Relaxed crystal structures

Co3Pt (P-6m2), relaxed in r2SCAN:
{"group": "P-6m2", "cell": {"a": 2.621, "c": 8.21}, "sites": [["Pt", "1a", 0, 0, 0], ["Co", "1b", 0, 0, 0.5], ["Co", "2h", "1/3", "2/3", 0.2674]]}
